Relaxed surfaces of CuGa2O4 (P4122)

Miller indices refer to the conventional cell with roughly a = 5.8 Å, c = 8.5 Å. A slab's termination, or an adsorbate's site, needn't be the most stable one. Unless it was free, the lattice is the bulk crystal's, which may come from another functional.

A (110) slab with OH added as an adsorbate (8 Cu, 16 Ga, 1 H and 33 O atoms, net moment 0.6 μB), relaxed in r2SCAN with the first 29 atoms held:
58
Lattice="8.1226 0 0 0 8.6841 0 0 0 22.2626" pbc="T T F"
O 3.257 1.817 6.226
Ga 2.709 3.495 6.469
O 4.468 4.109 6.567
O 1.229 4.443 6.726
O 7.384 6.099 6.744
Cu 1.108 6.517 6.654
O 3 6.731 6.749
O 6.988 2.297 6.792
Cu 7.257 4.219 6.789
O 1.108 8.599 6.781
Ga 5.134 2.045 6.95
Ga 3.013 8.635 6.94
O 4.923 0.174 7.017
Ga 0.033 1.094 7.73
Ga 4.067 5.553 7.706
Ga 7.144 6.558 8.561
O 5.272 6.44 8.705
O 1.097 2.329 8.777
O 4.943 2.331 8.83
O 7.225 4.423 8.821
O 7.124 8.545 8.833
O 3.009 0.134 8.872
O 2.942 4.331 8.858
Ga 1.012 4.386 8.942
Cu 5.029 8.678 8.91
Cu 3.017 2.205 8.985
O 0.915 6.373 9.031
Ga 6.146 3.304 9.861
Ga 1.977 7.646 9.901
O 7.222 2.036 10.703
O 5.159 0.036 10.825
Cu 5.138 6.562 10.828
Ga 7.078 0.028 10.857
O 0.897 0.095 10.936
O 1.035 4.199 10.931
Cu 3.093 4.34 10.896
O 5.091 4.423 10.887
O 3.195 6.652 10.876
O 7.06 6.652 10.943
O 2.87 2.104 11.1
Ga 0.987 2.188 11.14
Ga 4.108 1.129 12.027
Ga 8.12 5.438 12.029
Ga 5.134 4.333 12.807
O 3.238 4.61 12.807
Ga 3.078 6.514 12.769
O 6.813 0.207 12.91
O 1.163 6.668 12.924
O 0.679 1.78 12.995
Cu 6.986 2.142 13.043
O 5.144 2.385 12.987
O 7.047 4.168 12.954
Cu 0.856 8.57 12.964
O 5.067 6.282 13.156
O 3.634 8.428 13.219
Ga 5.442 7.964 13.84
O 5.842 8.226 15.554
H 5.176 7.906 16.167

A (110) slab (8 Cu, 16 Ga and 32 O atoms), relaxed in r2SCAN with the first 29 atoms held:
56
Lattice="8.1226 0 0 0 8.6841 0 0 0 22.2626" pbc="T T F"
O 3.257 1.817 6.226
Ga 2.709 3.495 6.469
O 4.468 4.109 6.567
O 1.229 4.443 6.726
O 7.384 6.099 6.744
Cu 1.108 6.517 6.654
O 3 6.731 6.749
O 6.988 2.297 6.792
Cu 7.257 4.219 6.789
O 1.108 8.599 6.781
Ga 5.134 2.045 6.95
Ga 3.013 8.635 6.94
O 4.923 0.174 7.017
Ga 0.033 1.094 7.73
Ga 4.067 5.553 7.706
Ga 7.144 6.558 8.561
O 5.272 6.44 8.705
O 1.097 2.329 8.777
O 4.943 2.331 8.83
O 7.225 4.423 8.821
O 7.124 8.545 8.833
O 3.009 0.134 8.872
O 2.942 4.331 8.858
Ga 1.012 4.386 8.942
Cu 5.029 8.678 8.91
Cu 3.017 2.205 8.985
O 0.915 6.373 9.031
Ga 6.146 3.304 9.861
Ga 1.977 7.646 9.901
O 7.207 2.031 10.734
Ga 7.112 0.043 10.82
Cu 5.106 6.549 10.778
O 0.898 0.083 10.941
O 0.998 4.203 10.93
Cu 3.094 4.336 10.852
O 5.115 4.476 10.892
O 3.179 6.673 10.932
O 5.181 8.674 10.905
O 7.025 6.673 10.989
O 2.851 2.097 11.057
Ga 0.979 2.214 11.202
Ga 8.089 5.435 12.035
Ga 4.056 1.212 12.057
O 3.201 4.514 12.745
Ga 5.111 4.291 12.823
Ga 2.988 6.383 12.812
O 6.894 0.099 13.041
O 0.737 1.756 13.02
O 5.123 2.387 13.013
O 7.014 4.258 12.986
O 1.135 6.638 12.973
Cu 0.864 8.559 12.977
Cu 7.015 2.174 13.11
O 3.653 8.453 13.196
Ga 5.411 7.84 13.297
O 4.862 6.161 13.534

A (110) slab (8 Cu, 16 Ga and 32 O atoms), relaxed in HSE06+D4 with the first 29 atoms held:
56
Lattice="8.1226 0 0 0 8.6841 0 0 0 22.2626" pbc="T T F"
O 3.257 1.817 6.226
Ga 2.709 3.495 6.469
O 4.468 4.109 6.567
O 1.229 4.443 6.726
O 7.384 6.099 6.744
Cu 1.108 6.517 6.654
O 3 6.731 6.749
O 6.988 2.297 6.792
Cu 7.257 4.219 6.789
O 1.108 8.599 6.781
Ga 5.134 2.045 6.95
Ga 3.013 8.635 6.94
O 4.923 0.174 7.017
Ga 0.033 1.094 7.73
Ga 4.067 5.553 7.706
Ga 7.144 6.558 8.561
O 5.272 6.44 8.705
O 1.097 2.329 8.777
O 4.943 2.331 8.83
O 7.225 4.423 8.821
O 7.124 8.545 8.833
O 3.009 0.134 8.872
O 2.942 4.331 8.858
Ga 1.012 4.386 8.942
Cu 5.029 8.678 8.91
Cu 3.017 2.205 8.985
O 0.915 6.373 9.031
Ga 6.146 3.304 9.861
Ga 1.977 7.646 9.901
O 7.211 2.037 10.708
Cu 5.105 6.511 10.735
Ga 7.12 0.049 10.805
Cu 3.087 4.334 10.848
O 5.184 0.005 10.932
O 0.903 0.091 10.909
O 0.999 4.215 10.912
O 5.099 4.449 10.864
O 3.188 6.664 10.897
O 7.018 6.672 10.948
O 2.84 2.131 11.024
Ga 0.971 2.221 11.164
Ga 4.033 1.276 12.039
Ga 8.086 5.456 11.993
O 3.213 4.517 12.743
Ga 5.119 4.308 12.781
Ga 2.984 6.371 12.763
O 7.013 4.284 12.94
O 1.144 6.659 12.918
Cu 0.884 8.586 12.948
O 6.922 0.118 12.961
O 0.759 1.779 12.978
O 5.139 2.41 12.979
Cu 7.032 2.195 13.066
Ga 5.388 7.927 13.127
O 3.628 8.521 13.155
O 4.88 6.232 13.343

A (110) slab with OH added as an adsorbate (8 Cu, 16 Ga, 1 H and 33 O atoms, net moment 1 μB), relaxed in HSE06+D4 with the first 29 atoms held:
58
Lattice="8.1226 0 0 0 8.6841 0 0 0 22.2626" pbc="T T F"
O 3.257 1.817 6.226
Ga 2.709 3.495 6.469
O 4.468 4.109 6.567
O 1.229 4.443 6.726
O 7.384 6.099 6.744
Cu 1.108 6.517 6.654
O 3 6.731 6.749
O 6.988 2.297 6.792
Cu 7.257 4.219 6.789
O 1.108 8.599 6.781
Ga 5.134 2.045 6.95
Ga 3.013 8.635 6.94
O 4.923 0.174 7.017
Ga 0.033 1.094 7.73
Ga 4.067 5.553 7.706
Ga 7.144 6.558 8.561
O 5.272 6.44 8.705
O 1.097 2.329 8.777
O 4.943 2.331 8.83
O 7.225 4.423 8.821
O 7.124 8.545 8.833
O 3.009 0.134 8.872
O 2.942 4.331 8.858
Ga 1.012 4.386 8.942
Cu 5.029 8.678 8.91
Cu 3.017 2.205 8.985
O 0.915 6.373 9.031
Ga 6.146 3.304 9.861
Ga 1.977 7.646 9.901
O 7.23 2.038 10.678
Ga 7.075 0.038 10.804
O 5.174 0.077 10.816
Cu 5.142 6.551 10.792
O 0.887 0.09 10.929
O 1.04 4.2 10.918
Cu 3.095 4.336 10.887
O 5.075 4.38 10.875
O 3.207 6.68 10.859
O 7.061 6.653 10.93
O 2.851 2.082 11.105
Ga 0.983 2.189 11.088
Ga 4.113 1.123 11.986
Ga 8.118 5.435 11.98
Ga 3.076 6.515 12.726
Ga 5.133 4.343 12.771
O 3.259 4.635 12.813
O 6.8 0.269 12.888
O 7.043 4.125 12.908
O 1.156 6.673 12.88
Cu 0.838 8.57 12.914
O 0.629 1.801 12.952
Cu 6.971 2.141 12.981
O 5.163 2.379 12.96
O 5.113 6.312 13.044
O 3.639 8.428 13.192
Ga 5.435 7.969 13.785
O 5.869 8.182 15.496
H 5.213 7.886 16.125
